Relaxed point defects in LiCd6Ga4Cu3S14 (C2)

Each is one defect in a periodic cell, named by the atoms that it adds and removes. Nearby atoms may have rearranged, and its site needn't be the most stable one. Unless it was free, the lattice is the bulk crystal's, which may come from another functional.

In in place of one Cd atom (Cd23Cu12Ga16InLi4S56, charge +1), relaxed in r2SCAN:
112
Lattice="11.1447 0 0.0161 -5.5562 0 11.0985 -2.7781 -19.5643 5.5492" pbc="T T T"
Li 5.565 -0.022 0.021
S 9.839 -1.502 1.34
S 1.428 -4.681 1.354
S 7.002 -4.689 1.367
S 4.233 -1.486 1.385
Ga 0.004 -8.524 2.779
Ga 5.576 -8.524 2.787
Cu 2.789 -5.88 2.778
Cu 8.363 -5.88 2.794
Cd 0.004 -2.991 2.777
Cd 5.576 -3.002 2.785
S -1.301 -9.948 4.04
S 4.273 -9.947 4.05
S 1.288 -7.142 4.091
S 6.863 -7.147 4.102
S 1.425 -12.408 4.211
S 6.995 -12.414 4.217
S -1.42 -4.681 4.201
S 4.151 -4.689 4.204
S 1.312 -1.501 4.23
S 6.918 -1.485 4.187
Cd 8.344 -2.923 5.544
Li -2.776 -19.533 5.569
Cd -0.019 -16.582 5.578
Cd 5.591 -16.596 5.563
Ga 2.792 -13.79 5.556
Ga 8.363 -13.789 5.568
Cu 0.007 -11.19 5.554
Cu 5.578 -11.195 5.562
Cd -2.78 -8.553 5.551
Cd 2.793 -8.546 5.556
Ga 0.007 -5.767 5.557
Ga 5.578 -5.767 5.561
Cd 2.808 -2.907 5.558
Li 5.584 -0.025 5.552
S -1.434 -18.086 6.907
S 4.101 -18.071 6.859
S 1.385 -14.893 6.935
S 6.955 -14.883 6.949
S -1.409 -12.411 6.895
S 4.162 -12.417 6.907
S 1.43 -4.679 6.914
S 7.016 -4.694 6.925
S -1.354 -1.462 6.934
S 4.264 -1.489 6.924
S -1.271 -7.154 7.015
S 4.297 -7.145 7.025
S 1.317 -9.948 7.067
S 6.885 -9.95 7.075
Cd 5.583 -19.533 8.285
Cd -2.775 -16.565 8.326
Cd 2.797 -16.577 8.334
Cu 0.012 -13.651 8.325
Cu 5.582 -13.651 8.343
Ga -2.775 -11.295 8.326
Ga 2.797 -11.296 8.334
Ga 0.016 -8.528 8.333
Ga 5.58 -8.528 8.338
Cu -2.775 -5.902 8.327
Cu 2.797 -5.875 8.335
Cd 0.021 -3.016 8.346
Cd 5.574 -3.016 8.322
Cd 0.014 -19.532 8.385
S -1.29 -9.95 9.594
S 4.277 -9.948 9.603
S -4.279 -7.154 9.639
S 1.298 -7.145 9.645
S -4.115 -18.086 9.746
S -1.36 -14.883 9.719
S 4.21 -14.893 9.733
S -1.42 -4.695 9.745
S -4.195 -1.463 9.719
S 1.328 -1.489 9.746
S 1.495 -18.071 9.811
S -4.142 -12.411 9.757
S 1.432 -12.417 9.761
S 4.166 -4.679 9.756
Li -2.771 -19.533 11.086
Cd -5.532 -16.584 11.074
Cd 0.003 -16.596 11.106
Ga -2.77 -13.79 11.099
Ga 2.802 -13.791 11.112
Cu -5.557 -11.19 11.099
Cu 0.017 -11.195 11.107
Cd -2.769 -8.552 11.103
Cd 2.802 -8.546 11.113
Ga -5.557 -5.767 11.099
Ga 0.017 -5.767 11.11
Cd -2.748 -2.923 11.124
Cd 2.787 -2.907 11.109
S -1.452 -18.079 12.441
S 4.168 -18.106 12.477
S -4.189 -14.879 12.487
S 1.396 -14.892 12.494
S -1.401 -12.414 12.451
S 4.169 -12.408 12.457
S -4.249 -9.947 12.613
S 1.322 -9.946 12.619
S -1.267 -7.148 12.568
S 4.307 -7.143 12.58
In -5.552 -19.538 13.876
Cd 0.019 -19.529 13.886
Cd -2.754 -16.547 13.86
Cd 2.791 -16.547 13.908
Cu 0.019 -13.653 13.882
Cu -5.553 -13.636 13.874
Ga -2.765 -11.292 13.88
Ga 2.802 -11.293 13.887
S -4.129 -18.107 15.292
S 1.491 -18.081 15.328
S -6.918 -14.878 15.263
S -1.358 -14.891 15.273

In in place of one Cd atom (Cd23Cu12Ga16InLi4S56, charge -1), relaxed in r2SCAN:
112
Lattice="11.1447 0 0.0161 -5.5562 0 11.0985 -2.7781 -19.5643 5.5492" pbc="T T T"
S 1.46 -4.617 1.426
S 9.803 -1.477 1.353
S 4.276 -1.423 1.356
Cd 5.617 -2.992 2.665
Cd 0.054 -2.926 2.743
Ga -0.007 -8.52 2.784
Ga 5.584 -8.535 2.786
Cu 2.812 -5.894 2.778
Cu 8.397 -5.888 2.759
S 6.939 -7.162 4.049
S 4.297 -9.961 4.069
S -1.306 -9.936 4.059
S 1.305 -7.146 4.096
S 4.2 -4.606 4.083
S 1.429 -12.4 4.215
S 6.989 -12.416 4.236
S -1.392 -4.651 4.187
S 1.342 -1.471 4.239
S 6.99 -1.546 4.18
Ga 5.608 -5.759 5.409
In -2.753 -2.959 5.525
Cd 2.83 -2.945 5.524
Cd 0.013 -16.619 5.563
Cd 5.588 -16.588 5.552
Ga -2.768 -13.776 5.559
Ga 2.799 -13.786 5.554
Cu 0.003 -11.184 5.577
Cd 2.819 -8.566 5.601
Ga 0.03 -5.811 5.571
Cu 5.667 -11.162 5.675
Cd 8.247 -8.685 5.66
S 4.357 -7.034 6.797
S 7.042 -4.644 6.848
S -1.455 -18.093 6.894
S 4.117 -18.063 6.895
S 1.382 -14.906 6.923
S 6.956 -14.891 6.947
S -1.401 -12.435 6.906
S 4.141 -12.435 6.885
S 1.46 -4.691 6.9
S -1.359 -1.553 6.897
S 4.29 -1.499 6.87
S -1.283 -7.169 6.969
S 1.328 -9.959 7.099
S 6.821 -9.908 7.214
Ga -2.852 -11.249 8.235
Cd 5.641 -19.459 8.299
Cd -2.778 -16.56 8.321
Cd 2.804 -16.533 8.344
Cu -0.027 -13.7 8.311
Cu 5.586 -13.639 8.33
Ga -0.013 -8.537 8.339
Cu 2.884 -5.884 8.32
Cu -2.692 -5.849 8.284
Cd 0.076 -3.035 8.323
Cd 5.594 -2.974 8.343
Cd 0.016 -19.511 8.357
Ga 2.797 -11.378 8.406
Ga 4.662 -7.737 9.1
S -1.311 -9.967 9.584
S -4.178 -6.993 9.634
S -1.363 -14.933 9.736
S 4.202 -14.864 9.742
S 4.259 -10.235 9.657
S 1.264 -7.157 9.652
S 1.349 -1.462 9.702
S -4.099 -18.058 9.797
S 1.508 -18.08 9.784
S 1.351 -12.495 9.77
S -4.103 -12.442 9.756
S -1.371 -4.64 9.752
S 4.22 -4.617 9.764
S -4.194 -1.498 9.751
Cd -2.827 -8.539 11.033
Li 2.834 -19.561 11.1
Li -2.775 -19.547 11.098
Cd 0.027 -16.612 11.113
Cd -5.561 -16.549 11.107
Ga -2.761 -13.784 11.092
Ga 2.769 -13.782 11.129
Cu 0.007 -11.193 11.102
Cd 2.867 -8.643 11.064
Ga 0.014 -5.808 11.097
Ga -5.447 -5.734 11.103
Cd -2.721 -2.903 11.123
Cd 2.8 -2.894 11.064
Li -5.542 -0.003 11.089
Cu -5.527 -11.296 11.158
S -1.445 -18.097 12.433
S 4.13 -18.068 12.43
S 1.478 -4.695 12.421
S -4.169 -14.879 12.496
S 1.378 -14.909 12.515
S 4.152 -12.468 12.52
S -1.4 -12.414 12.46
S 1.331 -9.956 12.622
S -4.249 -9.948 12.615
S -1.274 -7.176 12.56
S 4.341 -7.124 12.589
Cd 0.069 -19.522 13.843
Cd -5.588 -19.49 13.897
Cd -2.753 -16.554 13.863
Cd 2.813 -16.557 13.899
Cu -5.536 -13.661 13.918
Cu 0.023 -13.643 13.895
Ga -2.753 -11.271 13.888
Ga 2.806 -11.295 13.914
S -4.077 -18.079 15.301
S 1.494 -18.086 15.332
S -6.918 -14.909 15.288
S -1.353 -14.896 15.266
Li -2.735 -19.536 16.626
